Relaxed point defects in Ca4Al6O13 (I-43m)

Each is one defect in a periodic cell, named by the atoms that it adds and removes. Nearby atoms may have rearranged, and its site needn't be the most stable one. Unless it was free, the lattice is the bulk crystal's, which may come from another functional.

O in place of one Ca atom (Al24Ca15O53, charge +2), loosely relaxed in r2SCAN:
92
Lattice="-8.7944 -8.7944 0 -8.7944 0 -8.7944 0 -8.7944 -8.7944" pbc="T T T"
O -16.714 -16.666 -16.659
O -16.016 -15.96 -15.956
Ca -10.351 -10.317 -16.01
Ca -11.884 -14.556 -14.559
Ca -14.527 -11.833 -14.529
O -7.661 -7.644 -14.048
O -10.087 -10.098 -13.901
O -13.183 -13.176 -13.169
Al -8.777 -10.993 -13.179
Al -11.011 -8.809 -13.169
Al -6.563 -8.814 -13.241
Al -8.851 -6.583 -13.226
O -7.579 -9.97 -12.43
O -10.003 -7.603 -12.41
O -11.981 -9.581 -11.954
O -5.612 -7.99 -12.037
O -7.996 -5.643 -12.035
O -9.519 -11.907 -11.908
Ca -14.533 -14.531 -11.831
Ca -11.788 -11.84 -11.842
Al -8.778 -13.178 -10.993
Al -13.194 -8.79 -10.995
Al -4.442 -8.835 -11.032
Al -8.799 -4.446 -11.037
Ca -16.053 -10.358 -10.358
Ca -10.351 -16.011 -10.318
Ca -7.518 -10.151 -10.154
O -10.089 -13.901 -10.101
O -5.242 -10.054 -10.055
Ca -10.149 -7.472 -10.137
O -10.027 -5.211 -10.061
O -7.544 -3.691 -10.068
O -7.581 -12.428 -9.969
O -13.958 -10.042 -10.043
O -12.414 -7.595 -9.992
O -3.675 -7.598 -10.045
O -11.983 -11.954 -9.583
O -5.629 -5.642 -9.58
Al -11.011 -13.168 -8.811
Al -6.563 -13.24 -8.816
Al -13.195 -10.994 -8.792
Al -4.442 -11.031 -8.836
O -8.807 -8.793 -8.785
Al -13.193 -6.569 -8.819
Al -4.413 -6.608 -8.8
Al -10.995 -4.413 -8.84
Al -6.599 -4.431 -8.789
O -3.119 -5.676 -8.074
O -5.613 -12.035 -7.992
O -11.959 -5.623 -8.027
O -5.663 -3.152 -8.045
O -7.659 -14.047 -7.645
O -10 -12.409 -7.607
O -12.417 -9.991 -7.597
O -3.675 -10.044 -7.599
O -7.567 -5.193 -7.552
O -10.018 -3.636 -7.601
Ca -10.156 -10.14 -7.47
O -13.934 -7.491 -7.493
Ca -7.436 -7.454 -7.458
O -5.167 -7.525 -7.525
Al -8.85 -13.224 -6.585
Al -13.193 -8.816 -6.571
Al -4.413 -8.799 -6.608
Al -8.804 -4.417 -6.596
Ca -3.127 -5.793 -5.796
Ca -5.77 -3.093 -5.78
O -3.119 -8.072 -5.676
O -8.042 -3.15 -5.65
O -7.994 -12.033 -5.644
O -5.63 -9.58 -5.644
O -11.959 -8.025 -5.625
O -9.615 -5.614 -5.615
O -0.874 -5.61 -5.613
O -5.599 -0.843 -5.625
O -10.027 -10.06 -5.21
O -7.568 -7.553 -5.195
Al -8.798 -11.036 -4.446
Al -10.996 -8.839 -4.415
Al -6.599 -8.788 -4.432
Al -8.804 -6.595 -4.418
O -4.422 -4.423 -4.418
O -7.544 -10.067 -3.691
O -10.02 -7.599 -3.639
O -5.661 -8.043 -3.154
O -8.044 -5.65 -3.15
O -0.757 -3.161 -3.162
O -3.169 -0.807 -3.168
Ca -5.774 -5.781 -3.092
Ca -3.033 -3.076 -3.079
O -5.597 -5.622 -0.846
O -3.169 -3.167 -0.809

O in place of one Ca atom (Al24Ca15O53, charge +1, atomic moments summing to 2.5 μB), loosely relaxed in r2SCAN:
92
Lattice="-8.7944 -8.7944 0 -8.7944 0 -8.7944 0 -8.7944 -8.7944" pbc="T T T"
O -16.708 -16.841 -16.844
Ca -10.247 -10.23 -16.052
Ca -11.882 -14.569 -14.568
Ca -14.528 -11.82 -14.525
O -10.054 -10.062 -13.9
O -7.701 -7.671 -13.947
O -13.185 -13.182 -13.184
Al -8.769 -10.99 -13.169
Al -10.995 -8.789 -13.158
Al -6.562 -8.799 -13.212
Al -8.841 -6.558 -13.193
O -7.545 -10.002 -12.402
O -10.02 -7.565 -12.377
O -11.972 -9.576 -11.952
O -5.6 -7.985 -11.999
O -7.984 -5.614 -11.998
O -9.539 -11.927 -11.924
Ca -14.522 -14.521 -11.817
Ca -11.808 -11.84 -11.844
Al -8.769 -13.173 -10.988
Al -13.184 -8.779 -10.988
Al -4.407 -8.803 -11.005
Al -8.773 -4.406 -11.009
Ca -16.08 -10.281 -10.282
Ca -10.25 -16.056 -10.235
O -10.052 -13.907 -10.06
Ca -7.464 -10.137 -10.127
Ca -10.16 -7.425 -10.109
O -7.545 -12.407 -10.003
O -13.944 -10.032 -10.033
O -5.202 -10.012 -10.015
O -12.414 -7.57 -9.995
O -3.623 -7.568 -10.031
O -10.003 -5.173 -10.038
O -7.525 -3.651 -10.038
O -11.974 -11.956 -9.581
O -5.619 -5.637 -9.56
Al -10.995 -13.16 -8.791
Al -6.566 -13.215 -8.794
Al -13.183 -10.988 -8.782
Al -4.406 -11.004 -8.806
O -17.472 -8.783 -8.788
O -8.807 -8.787 -8.788
Al -13.183 -6.562 -8.79
Al -4.387 -6.595 -8.788
Al -10.974 -4.379 -8.818
Al -6.584 -4.415 -8.773
O -5.602 -11.994 -7.989
O -11.919 -5.616 -8.029
O -3.122 -5.646 -8.036
O -5.633 -3.157 -8.014
O -7.683 -13.95 -7.654
O -10.022 -12.377 -7.568
O -12.412 -9.997 -7.572
O -3.619 -10.028 -7.573
O -10.004 -3.597 -7.58
O -5.155 -7.537 -7.535
Ca -7.426 -7.449 -7.452
O -7.566 -5.185 -7.549
Ca -10.157 -10.113 -7.424
O -13.873 -7.417 -7.418
Al -8.837 -13.194 -6.567
Al -13.183 -8.791 -6.566
Al -4.385 -8.789 -6.596
Al -8.797 -4.399 -6.585
Ca -3.093 -5.764 -5.765
Ca -5.753 -3.05 -5.754
O -7.988 -11.994 -5.618
O -5.614 -9.563 -5.634
O -11.922 -8.03 -5.617
O -3.117 -8.038 -5.649
O -9.604 -5.605 -5.608
O -8.021 -3.146 -5.635
O -5.567 -0.818 -5.584
O -0.87 -5.539 -5.542
O -10.008 -10.04 -5.171
O -7.567 -7.55 -5.188
Al -8.774 -11.009 -4.407
Al -10.976 -8.817 -4.38
Al -6.583 -8.773 -4.416
Al -8.796 -6.584 -4.403
O -4.409 -4.4 -4.411
O -7.528 -10.035 -3.652
O -10.006 -7.576 -3.602
O -5.634 -8.011 -3.158
O -8.018 -5.634 -3.151
Ca -5.747 -5.746 -3.052
Ca -3.023 -3.065 -3.066
O -0.745 -3.127 -3.127
O -3.152 -0.796 -3.146
O -5.564 -5.581 -0.819
O -3.152 -3.147 -0.799

Al in place of one O atom (Al25Ca16O51, charge +5), loosely relaxed in r2SCAN:
92
Lattice="-8.7944 -8.7944 0 -8.7944 0 -8.7944 0 -8.7944 -8.7944" pbc="T T T"
Ca -15.962 -16.065 -16.932
Ca -10.079 -10.444 -16.203
Al -9.979 -7.696 -15.203
Ca -11.804 -14.597 -14.586
Ca -14.488 -11.868 -14.502
O -9.764 -9.207 -14.035
O -13.128 -13.218 -13.19
Al -8.86 -10.639 -13.242
Al -6.227 -9.095 -13.079
Al -11.078 -8.43 -13.026
Al -9.266 -5.817 -12.787
O -7.564 -9.858 -12.394
O -10.347 -7.065 -12.236
O -9.563 -11.737 -12.086
O -12.003 -9.521 -12.095
O -5.47 -7.998 -12.071
Ca -11.832 -11.859 -11.85
O -7.819 -5.74 -11.822
Ca -14.319 -14.569 -11.739
Al -8.706 -13.025 -11.168
Al -13.233 -8.885 -11.002
Al -4.337 -8.794 -10.963
Al -8.581 -4.532 -10.756
Ca -15.949 -10.176 -10.513
O -9.921 -13.825 -10.178
O -12.509 -7.565 -10.159
O -3.751 -7.387 -10.167
Ca -10.353 -16.017 -10.053
O -7.471 -12.3 -10.14
O -13.867 -10.145 -9.984
Ca -7.418 -10.044 -10.047
O -5.145 -9.983 -9.977
Ca -10.243 -7.464 -9.851
O -9.802 -5.257 -9.797
O -7.578 -3.453 -9.838
O -11.887 -11.978 -9.606
O -5.741 -5.576 -9.46
Al -10.914 -13.2 -8.89
Al -6.558 -13.134 -8.903
Al -4.321 -11.001 -8.795
Al -13.176 -6.685 -8.814
Al -4.447 -6.553 -8.814
Al -11.003 -4.497 -8.774
Al -13.036 -11.023 -8.721
O -8.765 -8.786 -8.656
Al -6.546 -4.281 -8.621
O -2.978 -5.792 -8.213
O -11.878 -5.831 -8.097
O -5.542 -12.011 -8.019
O -0.534 -8.183 -7.928
O -7.656 -14.006 -7.834
O -5.38 -3.233 -7.85
O -12.21 -9.955 -7.629
O -3.488 -9.969 -7.599
O -13.892 -7.626 -7.502
O -5.132 -7.467 -7.496
O -10.207 -12.59 -7.385
Ca -7.443 -7.287 -7.408
O -10.255 -3.799 -7.38
Ca -10.029 -10.19 -7.286
O -7.454 -4.933 -7.262
Al -8.803 -13.389 -6.749
Al -13.031 -8.85 -6.567
Al -4.302 -8.739 -6.649
Al -8.901 -4.363 -6.446
Ca -3.264 -5.295 -6.042
O -2.921 -7.758 -5.822
O -0.638 -6.065 -5.786
O -8.361 -2.769 -5.832
O -7.987 -12.315 -5.69
Ca -6.046 -3.206 -5.712
O -5.526 -0.923 -5.683
O -5.394 -9.55 -5.559
O -11.812 -8.121 -5.53
O -9.552 -5.681 -5.516
O -7.567 -7.696 -5.176
O -10.08 -10.343 -4.962
Al -8.794 -11.393 -4.47
Al -6.62 -8.965 -4.462
O -4.496 -4.394 -4.423
Al -10.864 -8.904 -4.265
Al -8.724 -6.667 -4.329
O -7.464 -10.431 -3.851
O -0.773 -3.961 -3.466
O -9.821 -7.732 -3.439
O -7.894 -5.5 -3.296
Ca -3.076 -3.089 -3.1
O -5.923 -8.299 -2.971
Ca -5.691 -5.904 -3.04
O -3.079 -0.832 -3.024
O -3.094 -3.217 -0.801
O -5.739 -5.797 -0.726
